Relaxed structures: Fm-3m Cu(111) on Cmc21 Si2N2O(010)

8 cells of Cu(111) on 1 of Si2N2O(010), with [10-1] along [001]; the film is strained by +1.5% and −3.9% in the plane and +1.0% along its normal. The learned potential PET-MAD placed the film on the substrate, for up to three pairs of terminations. DFT then relaxed up to 6 Å on each side of the interface, with the rest of the substrate held and the rest of the film rigid, and the same atoms of each slab alone.

The interface (Cu48N28O14Si28), relaxed in r2SCAN+rVV10:
118
Lattice="4.8488 0 0 0 8.8743 0 0 0 43.2" pbc="T T F"
N 3.146 2.575 6.721
O 0.42 4.437 6.705
N 3.148 6.303 6.716
Si 4.65 2.983 7.077
Si 4.651 5.891 7.076
O 2.526 0.001 7.613
Si 2.441 1.605 7.884
Si 2.442 7.27 7.883
N 0.771 2.058 8.101
N 0.772 6.817 8.099
N 3.169 1.896 9.468
N 3.17 6.978 9.468
Si 4.847 1.571 9.596
Si 4.848 7.303 9.594
O 0.305 0 9.838
O 2.665 4.436 10.338
Si 2.427 2.857 10.681
Si 2.427 6.016 10.682
N 0.75 2.496 10.838
N 0.751 6.38 10.838
N 3.174 2.507 12.199
N 3.174 6.367 12.199
Si 4.848 2.869 12.347
Si 4.848 6.005 12.347
O 0.255 4.437 12.687
O 2.679 0 13.091
Si 2.423 1.568 13.431
Si 2.423 7.306 13.431
N 0.749 1.93 13.579
N 0.749 6.944 13.579
N 3.174 1.93 14.944
N 3.174 6.944 14.944
Si 4.848 1.568 15.091
Si 4.848 7.306 15.091
O 0.255 0 15.432
O 2.679 4.437 15.835
Si 2.423 2.869 16.176
Si 2.423 6.005 16.176
N 0.749 2.507 16.323
N 0.749 6.367 16.323
N 3.174 2.507 17.688
N 3.174 6.367 17.688
Si 4.848 2.869 17.836
Si 4.848 6.005 17.836
O 0.255 4.437 18.176
O 2.679 0 18.58
Si 2.423 1.568 18.92
Si 2.423 7.306 18.92
N 0.749 1.93 19.068
N 0.749 6.944 19.068
N 3.174 1.916 20.436
N 3.173 6.952 20.434
Si 0.001 1.562 20.581
Si 0 7.307 20.58
O 0.266 8.871 20.928
O 2.688 4.431 21.263
Si 2.424 2.879 21.649
Si 2.423 5.985 21.642
N 0.748 2.522 21.804
N 0.746 6.339 21.797
N 3.176 2.556 23.177
N 3.173 6.311 23.169
Si 0.009 2.86 23.332
Si 0.008 6.003 23.325
O 2.558 0.003 23.579
O 0.302 4.432 23.713
Si 2.39 1.478 24.288
Si 2.387 7.398 24.27
N 0.73 1.893 24.549
N 0.728 6.976 24.532
Cu 4.096 6.815 26.101
Cu 0.461 0.116 26.175
Cu 4.073 2.264 26.155
Cu 2.887 0.082 26.346
Cu 1.669 2.376 26.348
Cu 0.446 4.525 26.306
Cu 2.899 4.527 26.338
Cu 1.684 6.686 26.373
Cu 4.114 0.896 28.329
Cu 0.446 3.115 28.345
Cu 2.892 3.099 28.331
Cu 4.104 5.37 28.302
Cu 2.887 7.537 28.349
Cu 0.449 7.586 28.307
Cu 1.659 0.882 28.353
Cu 1.667 5.311 28.377
Cu 0.457 1.71 30.421
Cu 2.885 1.697 30.4
Cu 1.675 3.914 30.416
Cu 4.09 3.932 30.388
Cu 0.455 6.143 30.397
Cu 2.886 6.13 30.413
Cu 1.674 8.354 30.41
Cu 4.09 8.36 30.401
Cu 0.457 0.286 32.479
Cu 2.882 0.286 32.479
Cu 1.669 2.504 32.479
Cu 4.094 2.504 32.479
Cu 0.457 4.723 32.479
Cu 2.882 4.723 32.479
Cu 1.669 6.941 32.479
Cu 4.094 6.941 32.479
Cu 1.666 1.066 34.525
Cu 4.091 1.066 34.525
Cu 0.454 3.285 34.525
Cu 2.879 3.285 34.525
Cu 1.666 5.504 34.525
Cu 4.091 5.504 34.525
Cu 0.454 7.722 34.525
Cu 2.879 7.722 34.525
Cu 0.455 1.849 36.568
Cu 2.88 1.849 36.568
Cu 1.668 4.067 36.568
Cu 4.092 4.067 36.568
Cu 0.455 6.286 36.568
Cu 2.88 6.286 36.568
Cu 1.668 8.504 36.568
Cu 4.092 8.504 36.568

The strained slab of Fm-3m Cu(111) alone (Cu48), relaxed in r2SCAN+rVV10:
48
Lattice="4.8488 0 0 0 8.8743 0 0 0 24" pbc="T T F"
Cu 0.463 0.097 6.85
Cu 4.1 6.753 6.85
Cu 2.887 0.096 6.851
Cu 1.675 2.315 6.85
Cu 4.1 2.315 6.85
Cu 0.463 4.534 6.851
Cu 2.887 4.534 6.85
Cu 1.675 6.752 6.851
Cu 1.675 0.889 8.896
Cu 4.099 0.889 8.896
Cu 0.463 3.107 8.896
Cu 2.887 3.107 8.896
Cu 1.674 5.325 8.897
Cu 4.099 5.326 8.895
Cu 0.462 7.544 8.896
Cu 2.887 7.544 8.897
Cu 0.462 1.688 10.961
Cu 2.886 1.687 10.961
Cu 1.674 3.906 10.961
Cu 4.099 3.907 10.96
Cu 0.462 6.125 10.96
Cu 2.886 6.124 10.961
Cu 1.674 8.343 10.961
Cu 4.098 8.343 10.96
Cu 0.462 0.264 13.026
Cu 2.886 0.264 13.026
Cu 1.674 2.483 13.026
Cu 4.099 2.483 13.026
Cu 0.462 4.701 13.026
Cu 2.886 4.701 13.026
Cu 1.674 6.92 13.026
Cu 4.099 6.92 13.026
Cu 1.671 1.045 15.072
Cu 4.096 1.045 15.072
Cu 0.459 3.264 15.072
Cu 2.884 3.264 15.072
Cu 1.671 5.482 15.072
Cu 4.096 5.482 15.072
Cu 0.459 7.701 15.072
Cu 2.884 7.701 15.072
Cu 0.46 1.827 17.115
Cu 2.885 1.827 17.115
Cu 1.673 4.046 17.115
Cu 4.097 4.046 17.115
Cu 0.46 6.264 17.115
Cu 2.885 6.264 17.115
Cu 1.673 8.483 17.115
Cu 4.097 8.483 17.115

The interface (Cu48N28O14Si28), relaxed in r2SCAN+rVV10:
118
Lattice="4.8488 0 0 0 8.8743 0 0 0 44.8" pbc="T T F"
O 2.941 0.002 7.056
N 0.738 1.727 7.599
N 0.739 7.149 7.599
Si 2.283 1.341 7.729
Si 2.285 7.535 7.726
N 3.2 1.956 8.973
N 3.2 6.92 8.971
Si 0.031 1.547 9.107
Si 0.031 7.331 9.107
O 0.117 0.002 9.667
O 2.716 4.438 9.86
Si 2.417 2.892 10.213
Si 2.416 5.984 10.213
N 0.75 2.534 10.341
N 0.75 6.344 10.341
N 3.174 2.513 11.711
N 3.175 6.363 11.71
Si 0 2.872 11.855
Si 0 6.002 11.855
O 0.246 4.437 12.212
O 2.679 0 12.596
Si 2.423 1.568 12.936
Si 2.423 7.306 12.936
N 0.749 1.93 13.084
N 0.749 6.944 13.084
N 3.174 1.93 14.449
N 3.174 6.944 14.449
Si 4.848 1.568 14.596
Si 4.848 7.306 14.596
O 0.255 0 14.937
O 2.679 4.437 15.341
Si 2.423 2.869 15.681
Si 2.423 6.005 15.681
N 0.749 2.507 15.828
N 0.749 6.367 15.828
N 3.174 2.507 17.194
N 3.174 6.367 17.194
Si 4.848 2.869 17.341
Si 4.848 6.005 17.341
O 0.255 4.437 17.681
O 2.679 0 18.085
Si 2.423 1.568 18.426
Si 2.423 7.306 18.426
N 0.749 1.93 18.573
N 0.749 6.944 18.573
N 3.174 1.93 19.938
N 3.174 6.944 19.938
Si 4.848 1.568 20.086
Si 4.848 7.306 20.086
O 0.254 0 20.425
O 2.678 4.437 20.826
Si 2.421 2.869 21.173
Si 2.421 6.004 21.172
N 0.747 2.506 21.312
N 0.747 6.367 21.312
N 3.165 2.512 22.692
N 3.166 6.359 22.691
Si 4.831 2.881 22.809
Si 4.832 5.989 22.809
O 0.242 4.435 23.135
O 2.509 8.872 23.384
Si 2.401 1.539 23.903
Si 2.402 7.33 23.903
N 0.751 2.015 24.064
N 0.753 6.85 24.066
N 3.151 1.715 25.437
N 3.151 7.156 25.436
Si 4.833 1.577 25.519
Si 4.833 7.281 25.524
O 0.517 8.867 25.671
Cu 2.204 2.22 27.099
Cu 2.242 6.592 27.089
Cu 1.016 4.388 27.511
Cu 3.321 8.864 27.489
Cu 3.436 4.411 27.555
Cu 4.684 2.273 27.692
Cu 4.733 6.516 27.686
Cu 0.908 8.82 27.67
Cu 2.154 0.86 29.524
Cu 2.161 5.316 29.477
Cu 3.364 7.48 29.52
Cu 4.554 0.798 29.639
Cu 3.36 3.037 29.59
Cu 0.982 3.053 29.628
Cu 4.581 5.207 29.667
Cu 0.964 7.479 29.657
Cu 3.35 6.083 31.639
Cu 0.935 1.628 31.668
Cu 3.349 1.641 31.665
Cu 4.574 3.836 31.693
Cu 2.151 3.878 31.654
Cu 0.939 6.066 31.674
Cu 2.153 8.306 31.662
Cu 4.567 8.282 31.684
Cu 0.928 0.223 33.742
Cu 3.353 0.223 33.742
Cu 2.14 2.441 33.742
Cu 4.565 2.441 33.742
Cu 0.928 4.66 33.742
Cu 3.353 4.66 33.742
Cu 2.14 6.878 33.742
Cu 4.565 6.878 33.742
Cu 2.137 1.004 35.788
Cu 4.562 1.004 35.788
Cu 0.925 3.222 35.788
Cu 3.349 3.222 35.788
Cu 2.137 5.441 35.788
Cu 4.562 5.441 35.788
Cu 0.925 7.659 35.788
Cu 3.349 7.659 35.788
Cu 0.926 1.786 37.831
Cu 3.351 1.786 37.831
Cu 2.139 4.004 37.831
Cu 4.563 4.004 37.831
Cu 0.926 6.223 37.831
Cu 3.351 6.223 37.831
Cu 2.139 8.441 37.831
Cu 4.563 8.441 37.831
